Relaxed surfaces of UAl4 (Imma)

Miller indices refer to the conventional cell with roughly a = 4.3 Å, b = 6.3 Å, c = 13.9 Å. A slab's termination, or an adsorbate's site, needn't be the most stable one. Unless it was free, the lattice is the bulk crystal's, which may come from another functional.

A (100) slab (80 Al and 20 U atoms, net moment 0.3 μB), relaxed in r2SCAN:
100
Lattice="6.2188 0 0 0 27.6739 0 0 0 24.2698" pbc="T T F"
Al 0.127 11.071 7.648
Al 2.983 11.071 7.648
Al 3.241 2.776 7.652
Al 6.087 2.776 7.652
U 1.555 5.42 7.748
U 4.664 8.411 7.729
Al 3.245 16.62 7.659
Al 6.083 16.62 7.659
Al 0.135 24.905 7.65
Al 2.974 24.905 7.65
U 1.555 19.263 7.75
U 4.664 22.26 7.78
Al 1.555 22.449 7.836
Al 4.664 5.212 7.855
Al 1.555 8.616 7.855
Al 4.664 19.067 7.873
Al 3.135 0.018 7.963
Al 6.193 0.018 7.963
Al 3.135 13.859 7.964
Al 6.193 13.859 7.964
Al 4.664 1.549 9.947
Al 3.255 4.158 9.938
Al 6.073 4.158 9.938
Al 0.004 6.925 9.935
Al 3.105 6.925 9.935
Al 0.144 9.688 9.927
Al 2.965 9.688 9.927
Al 1.555 12.286 9.915
Al 4.664 15.393 9.942
Al 3.253 17.998 9.945
Al 6.075 17.998 9.945
Al 0.006 20.764 9.944
Al 3.103 20.764 9.944
Al 0.167 23.525 9.934
Al 2.943 23.525 9.934
Al 1.555 26.124 9.917
U 1.555 1.564 9.97
U 4.664 12.284 9.97
U 1.555 15.406 9.974
U 4.664 26.11 9.96
Al 0 0.006 12.135
Al 3.109 0.006 12.135
Al 3.287 2.752 12.135
Al 6.041 2.752 12.135
Al 4.664 5.345 12.133
U 1.555 5.426 12.138
U 4.664 8.418 12.129
Al 1.555 8.497 12.127
Al 0.178 11.095 12.129
Al 2.931 11.095 12.129
Al 0 13.843 12.135
Al 3.109 13.843 12.135
Al 3.288 16.591 12.141
Al 6.04 16.591 12.141
Al 4.664 19.189 12.143
U 1.555 19.269 12.141
Al 1.555 22.341 12.137
U 4.664 22.261 12.132
Al 0.178 24.934 12.135
Al 2.931 24.934 12.135
U 1.555 1.577 14.31
Al 3.276 4.161 14.336
Al 6.052 4.161 14.336
Al 3.115 6.923 14.325
Al 6.213 6.923 14.325
Al 0.144 9.688 14.325
Al 2.966 9.688 14.325
Al 1.555 12.293 14.328
U 4.664 12.281 14.296
U 1.555 15.402 14.3
Al 3.254 17.998 14.343
Al 6.075 17.998 14.343
Al 3.113 20.761 14.335
Al 6.215 20.761 14.335
Al 0.146 23.529 14.332
Al 2.964 23.529 14.332
Al 1.555 26.137 14.323
U 4.664 26.122 14.299
Al 4.664 1.562 14.353
Al 4.664 15.4 14.355
Al 0.026 13.828 16.306
Al 3.084 13.828 16.306
Al 0.025 27.669 16.307
Al 3.084 27.669 16.307
Al 4.664 5.238 16.434
Al 1.555 8.619 16.397
Al 4.664 19.07 16.415
Al 1.555 22.475 16.415
U 1.555 5.426 16.49
U 4.664 8.423 16.52
U 1.555 19.275 16.54
U 4.664 22.267 16.522
Al 3.244 2.781 16.619
Al 6.084 2.781 16.619
Al 0.136 11.066 16.611
Al 2.973 11.066 16.611
Al 3.236 16.616 16.622
Al 6.092 16.616 16.622
Al 0.131 24.911 16.618
Al 2.978 24.911 16.618

A (001) slab (32 Al and 8 U atoms), relaxed in r2SCAN:
40
Lattice="6.2188 0 0 0 8.8369 0 0 0 27.84" pbc="T T F"
Al 3.271 4.396 7.789
Al 6.057 4.396 7.789
Al 3.271 8.814 7.789
Al 6.057 8.814 7.789
Al 4.664 2.187 8.707
Al 4.664 6.606 8.707
U 1.555 2.187 8.988
U 1.555 6.605 8.988
Al 0.066 4.398 10.512
Al 3.044 4.398 10.512
Al 0.066 8.816 10.512
Al 3.044 8.816 10.512
Al 1.555 2.193 12.044
U 4.664 2.191 11.962
Al 1.555 6.611 12.044
U 4.664 6.609 11.962
Al 0.18 4.397 13.223
Al 2.929 4.397 13.223
Al 0.18 8.816 13.223
Al 2.929 8.816 13.223
Al 0.18 2.182 14.617
Al 2.929 2.182 14.617
Al 0.18 6.6 14.617
Al 2.929 6.6 14.617
Al 1.555 4.387 15.796
Al 1.555 8.805 15.796
U 4.664 4.389 15.878
U 4.664 8.807 15.878
Al 0.066 2.182 17.328
Al 3.044 2.182 17.328
Al 0.066 6.6 17.328
Al 3.044 6.6 17.328
U 1.555 4.392 18.852
U 1.555 8.811 18.852
Al 4.664 4.392 19.132
Al 4.664 8.81 19.132
Al 3.271 2.183 20.051
Al 6.057 2.183 20.051
Al 3.271 6.602 20.051
Al 6.057 6.602 20.051

A (011) slab (32 Al and 8 U atoms), relaxed in r2SCAN:
40
Lattice="7.8975 0 0 -2.4611 8.4873 0 0 0 26.7645" pbc="T T F"
Al -0.598 4.419 8.147
Al 3.837 1.122 8.626
Al 6.635 1.905 8.611
Al 2.557 5.319 8.603
Al 5.403 6.196 8.596
Al 3.213 7.819 9.035
Al 4.503 3.612 9.118
U 1.458 2.747 9.744
U 0.259 6.94 9.736
Al 0.049 0.003 10.475
Al -1.21 4.26 10.789
U 4.096 5.815 11.325
U 5.36 1.547 11.363
Al 2.358 0.677 11.817
Al 1.153 4.948 11.868
Al 2.952 3.157 12.443
Al 1.743 7.424 12.45
Al 0.195 2.346 12.608
Al -1.058 6.596 12.61
Al 4.261 8.131 13.348
Al 5.398 3.891 13.414
Al 4.027 1.188 14.154
Al 2.819 5.426 14.152
Al 1.27 0.378 14.32
Al 0.017 4.598 14.312
Al 1.864 2.857 14.946
Al 0.608 7.074 14.894
U 6.759 1.988 15.399
U 5.562 6.206 15.436
Al 2.971 7.762 15.973
Al 4.173 3.531 16.286
U 2.764 0.787 17.018
U 1.502 5.083 17.026
Al 5.155 8.41 17.643
Al 6.445 4.202 17.726
Al 0.385 2.412 18.136
Al 5.484 1.629 18.15
Al 4.255 5.825 18.166
Al -0.798 6.702 18.159
Al 2.361 7.604 18.616

A (105) slab (48 Al and 12 U atoms), relaxed in r2SCAN:
60
Lattice="6.2188 0 0 -3.1094 13.0256 0 0 0 27.5114" pbc="T T F"
Al -0.09 6.948 7.743
Al 3.199 6.948 7.743
U 1.555 12.13 7.85
Al -0.141 9.581 7.855
Al 3.25 9.581 7.855
Al -1.555 11.838 7.908
Al -0.174 1.89 7.996
Al 3.283 1.89 7.996
U 1.555 4.46 8.127
Al 4.664 4.517 8.099
Al -1.555 8.395 10.068
U 1.555 8.399 10.127
Al -0.17 5.906 10.221
Al 3.279 5.906 10.221
Al -0.05 11.022 10.237
Al 3.159 11.022 10.237
U 1.555 0.714 10.304
Al -0.162 3.286 10.266
Al 3.271 3.286 10.266
Al 4.664 0.779 10.435
Al 4.664 4.66 12.396
U 1.555 4.679 12.465
Al -0.185 2.127 12.593
Al 3.295 2.127 12.593
Al 0.002 7.344 12.568
Al 3.107 7.344 12.568
Al 0.184 12.523 12.553
Al 2.925 12.523 12.553
U -1.555 10 12.737
Al 1.555 10.03 12.775
Al 4.664 0.893 14.737
U 1.555 0.923 14.775
Al -0.001 3.578 14.944
Al 3.11 3.578 14.944
Al 0.185 8.795 14.919
Al 2.924 8.795 14.919
U 4.664 6.243 15.046
Al 0.184 11.425 14.958
Al 2.925 11.425 14.958
Al 1.555 6.262 15.115
Al 1.555 10.144 17.076
Al 0.162 7.636 17.245
Al 2.948 7.636 17.245
U -1.555 10.208 17.207
Al 0.17 5.016 17.29
Al 2.939 5.016 17.29
Al -3.059 12.925 17.274
Al -0.05 12.925 17.274
Al 1.555 2.527 17.444
U 4.664 2.524 17.386
Al 1.555 6.405 19.412
U 4.664 6.462 19.384
Al 0.174 9.031 19.516
Al 2.936 9.031 19.516
Al -1.555 12.109 19.603
Al 0.141 1.341 19.657
Al 2.968 1.341 19.657
U 1.555 11.817 19.661
Al 0.091 3.974 19.768
Al 3.018 3.974 19.768

A (121) slab (48 Al and 12 U atoms), relaxed in r2SCAN:
60
Lattice="7.8975 0 0 2.988 9.626 0 0 0 29.2077" pbc="T T F"
Al 8.729 8.255 7.633
Al 2.87 3.682 7.927
U 5.354 1.654 8.066
Al 2.959 6.423 8.271
Al 0.056 0.029 8.539
Al 5.224 4.814 8.469
Al 8.023 5.835 8.505
U 5.703 7.873 8.636
Al 8.112 2.936 8.725
Al 2.385 1.278 8.796
Al 1.884 4.888 10.241
Al 4.173 0.233 10.476
Al 4.092 3.071 10.544
U 9.54 7.918 10.632
Al 6.669 1.378 10.854
Al 4.229 6.205 10.856
U 6.796 4.475 11.097
Al 4.397 9.264 11.12
Al 1.283 2.503 11.172
Al 6.554 7.514 11.516
Al 3.121 1.449 12.7
Al 8.412 6.429 13.022
U 2.908 4.487 13.088
Al 8.263 9.28 13.069
Al 5.463 2.773 13.344
Al 2.987 7.576 13.358
U 8.006 1.024 13.621
Al 5.629 5.88 13.633
Al 5.474 8.729 13.702
Al 7.791 4.069 13.984
Al 7.326 7.666 15.224
Al 1.745 3.007 15.506
U 4.123 1.085 15.587
Al 9.488 5.855 15.575
Al 4.232 4.159 15.849
Al 9.654 8.962 15.864
Al 6.853 2.455 16.139
U 4.312 7.249 16.12
Al 6.704 5.306 16.186
Al 1.11 0.66 16.508
Al 8.562 4.222 17.691
Al 5.936 9.233 18.036
Al 2.822 2.471 18.088
U 8.321 7.261 18.112
Al 5.459 0.731 18.354
Al 2.991 5.53 18.352
U 5.576 3.817 18.575
Al 7.955 1.876 18.732
Al 3.127 8.664 18.664
Al 5.336 6.847 18.967
Al 1.846 0.832 20.412
Al 7.004 8.799 20.483
U 1.517 3.863 20.572
Al 4.175 2.08 20.669
Al 7.094 5.9 20.703
Al 9.894 6.92 20.738
Al 4.26 5.311 20.937
U 6.774 0.454 21.141
Al 4.349 8.053 21.281
Al 6.39 3.479 21.573

A (101) slab (64 Al and 16 U atoms, net moment 1 μB), relaxed in r2SCAN:
80
Lattice="6.2188 0 0 0 14.5194 0 0 0 32.2631" pbc="T T F"
Al 0.239 13.295 8.01
Al 2.87 13.295 8.01
Al 0.033 1.413 8.425
Al 3.076 1.413 8.425
Al 3.306 8.589 8.561
Al 6.022 8.589 8.561
Al 4.664 10.955 9.317
Al 1.555 3.602 9.399
U 4.664 3.868 9.361
U 1.555 10.998 9.431
U 1.555 6.716 10.282
Al 4.664 6.848 10.345
U 4.664 13.93 10.277
Al 1.555 14.018 10.405
Al 0.125 1.929 11.046
Al 2.985 1.929 11.046
Al 3.28 9.208 11.112
Al 6.048 9.208 11.112
Al 0.031 4.554 11.903
Al 3.078 4.554 11.903
Al 3.114 11.836 11.939
Al 6.214 11.836 11.939
Al 3.274 7.183 12.76
Al 6.054 7.183 12.76
Al 0.156 14.469 12.756
Al 2.953 14.469 12.756
Al 1.555 2.394 13.506
Al 4.664 9.666 13.54
U 4.664 2.485 13.564
U 1.555 9.732 13.568
U 1.555 5.332 14.478
Al 4.664 5.435 14.514
U 4.664 12.614 14.496
Al 1.555 12.696 14.509
Al 0.199 0.63 15.293
Al 2.911 0.63 15.293
Al 3.294 7.88 15.291
Al 6.034 7.88 15.291
Al 3.115 3.245 16.131
Al 6.213 3.245 16.131
Al 3.115 10.502 16.132
Al 6.213 10.502 16.132
Al 3.294 5.867 16.972
Al 6.034 5.867 16.972
Al 0.199 13.117 16.971
Al 2.911 13.117 16.971
Al 4.664 8.312 17.749
Al 1.555 1.051 17.755
U 4.664 1.133 17.767
U 1.555 8.415 17.785
U 1.555 4.014 18.695
Al 4.664 4.081 18.723
U 4.664 11.262 18.699
Al 1.555 11.353 18.757
Al 3.274 6.564 19.503
Al 6.054 6.564 19.503
Al 0.156 13.797 19.507
Al 2.953 13.797 19.507
Al 3.114 1.911 20.324
Al 6.214 1.911 20.324
Al 0.031 9.193 20.36
Al 3.078 9.193 20.36
Al 3.28 4.539 21.151
Al 6.048 4.539 21.151
Al 0.125 11.818 21.217
Al 2.985 11.818 21.217
Al 4.664 6.899 21.918
Al 1.555 14.248 21.858
U 1.555 7.03 21.981
U 4.664 14.336 21.986
U 1.555 2.749 22.832
Al 4.664 2.792 22.946
U 4.664 9.879 22.902
Al 1.555 10.145 22.864
Al 3.306 5.158 23.702
Al 6.022 5.158 23.702
Al 0.033 12.334 23.839
Al 3.076 12.334 23.839
Al 0.239 0.452 24.253
Al 2.87 0.452 24.253

A (103) slab (32 Al and 8 U atoms), relaxed in r2SCAN:
40
Lattice="6.2188 0 0 3.1094 9.5875 0 0 0 27.5565" pbc="T T F"
Al 3.297 7.578 7.739
Al 6.031 7.578 7.739
U 4.664 0.361 8.538
Al 1.555 0.386 8.578
Al 2.959 2.978 9.02
Al 6.369 2.978 9.02
Al 4.664 5.794 9.45
U 7.773 5.716 9.572
Al 3.276 8.11 10.309
Al 6.052 8.11 10.309
Al 2.96 1.068 10.92
Al 6.369 1.068 10.92
U 4.664 3.527 11.597
Al 1.555 3.444 11.692
Al 3.118 6.124 12.184
Al 6.211 6.124 12.184
U 7.773 8.73 12.727
Al 4.664 8.79 12.688
Al 2.94 1.579 13.477
Al 6.388 1.579 13.477
Al 2.94 4.127 14.079
Al 6.388 4.127 14.079
U 4.664 6.564 14.83
Al 7.773 6.504 14.868
Al 3.101 9.17 15.372
Al 6.227 9.17 15.372
Al 1.555 2.263 15.865
U 4.664 2.18 15.96
Al 2.96 4.638 16.637
Al 6.368 4.638 16.637
Al 2.942 7.185 17.248
Al 6.386 7.185 17.248
U 4.664 9.579 17.985
Al 7.773 9.5 18.106
Al 2.959 2.729 18.537
Al 6.369 2.729 18.537
U 4.664 5.346 19.019
Al 7.773 5.321 18.979
Al 2.922 7.717 19.818
Al 6.406 7.717 19.818
